Relaxed surfaces of Al3Zr (Pm-3m)

Miller indices refer to the conventional cell with roughly a = 4.1 Å. A slab's termination, or an adsorbate's site, needn't be the most stable one. Unless it was free, the lattice is the bulk crystal's, which may come from another functional.

A (111) slab with Al8 beyond the crystal's formula (20 Al and 4 Zr atoms), relaxed in r2SCAN:
24
Lattice="5.7778 0 0 2.8889 5.0037 0 0 0 26.7938" pbc="T T F"
Al 0 0 7.262
Al 4.34 2.505 7.415
Al 7.216 2.505 7.415
Al 5.778 4.996 7.415
Al 1.431 0.826 9.761
Al 4.347 0.826 9.761
Al 2.889 3.351 9.761
Zr 5.778 3.336 9.958
Zr 2.889 1.668 12.222
Al 5.778 1.657 12.213
Al 4.324 4.175 12.213
Al 7.232 4.175 12.213
Zr 0 0 14.572
Al 2.889 0.011 14.581
Al 1.454 2.496 14.581
Al 4.324 2.496 14.581
Zr 5.778 3.336 16.836
Al 1.458 0.842 17.033
Al 4.32 0.842 17.033
Al 2.889 3.32 17.033
Al 5.778 1.675 19.379
Al 4.34 4.166 19.379
Al 7.216 4.166 19.379
Al 2.889 1.668 19.532

A (111) slab with Al8 beyond the crystal's formula (32 Al and 8 Zr atoms), relaxed in r2SCAN:
40
Lattice="5.7778 0 0 0 10.0074 0 0 0 24.4351" pbc="T T F"
Al 0 4.987 7.299
Al 0 10.003 7.266
Al 1.458 2.466 7.407
Al 4.32 2.466 7.407
Al 1.433 7.561 7.413
Al 4.345 7.561 7.413
Al 2.889 0.008 7.488
Zr 2.889 5.004 7.583
Al 0 1.624 9.724
Al 1.416 4.144 9.815
Al 4.362 4.144 9.815
Al 2.889 6.71 9.835
Al 1.429 9.188 9.761
Al 4.348 9.188 9.761
Zr 0 6.643 9.923
Zr 2.889 1.702 9.958
Al 1.435 0.812 12.187
Al 4.343 0.812 12.187
Zr 0 3.336 12.218
Al 2.889 3.336 12.218
Al 1.435 5.859 12.248
Al 4.343 5.859 12.248
Al 0 8.339 12.218
Zr 2.889 8.339 12.218
Zr 0 0.029 14.512
Zr 2.889 4.969 14.477
Al 1.416 2.527 14.62
Al 4.362 2.527 14.62
Al 2.889 9.969 14.6
Al 0 5.048 14.711
Al 1.429 7.491 14.674
Al 4.348 7.491 14.674
Zr 2.889 1.667 16.852
Al 2.889 6.664 16.947
Al 1.458 4.205 17.028
Al 4.32 4.205 17.028
Al 1.433 9.118 17.022
Al 4.345 9.118 17.022
Al 0 1.685 17.136
Al 0 6.676 17.169

A (111) slab with Al14 beyond the crystal's formula (32 Al and 6 Zr atoms), relaxed in r2SCAN:
38
Lattice="5.7778 0 0 0 10.0074 0 0 0 29.1526" pbc="T T F"
Al 2.889 8.422 9.676
Al 1.454 0.817 9.837
Al 4.324 0.816 9.837
Al 1.427 6.018 9.786
Al 4.35 6.018 9.786
Al 2.889 3.169 9.878
Al 0 8.458 9.863
Al 1.404 2.494 12.119
Al 4.374 2.494 12.119
Al 0 5 12.09
Al 1.466 7.535 12.141
Al 4.312 7.535 12.141
Al 2.889 9.979 12.143
Zr 2.889 4.972 12.243
Zr 0 0.011 12.412
Al 1.449 4.182 14.53
Al 4.329 4.182 14.531
Al 0 1.668 14.576
Zr 2.889 1.668 14.576
Zr 0 6.672 14.576
Al 2.889 6.672 14.576
Al 1.449 9.161 14.622
Al 4.329 9.161 14.622
Zr 0 3.325 16.74
Zr 2.889 8.371 16.909
Al 1.404 0.842 17.034
Al 4.374 0.842 17.034
Al 2.889 3.364 17.01
Al 1.466 5.808 17.011
Al 4.312 5.808 17.011
Al 0 8.343 17.062
Al 2.889 0.167 19.274
Al 1.454 2.519 19.315
Al 4.324 2.519 19.315
Al 0 4.885 19.29
Al 1.427 7.325 19.366
Al 4.351 7.325 19.366
Al 2.889 4.921 19.476

A (111) slab (18 Al and 6 Zr atoms), relaxed in r2SCAN:
24
Lattice="5.7778 0 0 2.8889 5.0037 0 0 0 26.7938" pbc="T T F"
Al 2.889 0.009 7.309
Al 1.453 2.497 7.309
Al 4.325 2.497 7.309
Zr 0 0 7.612
Al 1.47 0.849 9.815
Al 4.308 0.849 9.815
Al 2.889 3.306 9.815
Zr 5.778 3.336 9.898
Zr 2.889 1.668 12.21
Al 5.778 1.674 12.216
Al 4.338 4.167 12.216
Al 7.217 4.167 12.216
Zr 0 0 14.584
Al 4.338 2.505 14.578
Al 7.217 2.505 14.578
Al 5.778 4.998 14.578
Zr 5.778 3.336 16.896
Al 1.419 0.819 16.979
Al 4.359 0.819 16.979
Al 2.889 3.365 16.979
Zr 2.889 1.668 19.182
Al 5.778 1.659 19.485
Al 4.325 4.174 19.485
Al 7.23 4.174 19.485
